Relaxed crystal structures

ThTe2Br2 (C2/m), relaxed in HSE06+D3:
{"group": "C2/m", "cell": {"a": 7.22, "b": 13.737, "c": 7.205, "beta": 112.13}, "sites": [["Th", "4g", 0, 0.1477, 0], ["Te", "4i", 0.145, 0, 0.3685], ["Te", "4i", 0.365, 0, 0.1321], ["Br", "8j", 0.2159, 0.2134, 0.7435]]}

Bi(TeO3)I (P21/c), relaxed in HSE06+D3:
{"group": "P2_1/c", "cell": {"a": 8.931, "b": 7.027, "c": 7.916, "beta": 104.32}, "sites": [["Bi", "4e", 0.0974, 0.1259, 0.3273], ["Te", "4e", 0.241, 0.68, 0.5062], ["I", "4e", 0.3739, 0.1629, 0.6495], ["O", "4e", 0.0719, 0.6466, 0.9734], ["O", "4e", 0.1108, 0.0017, 0.8741], ["O", "4e", 0.2141, 0.6197, 0.7283]]}

ZrTe2Br2 (C2/m), relaxed in HSE06+D3:
{"group": "C2/m", "cell": {"a": 6.845, "b": 12.804, "c": 7.186, "beta": 114.41}, "sites": [["Zr", "4g", 0, 0.144, 0], ["Te", "4i", 0.1406, 0, 0.3582], ["Te", "4i", 0.3668, 0, 0.1309], ["Br", "8j", 0.215, 0.2165, 0.7599]]}
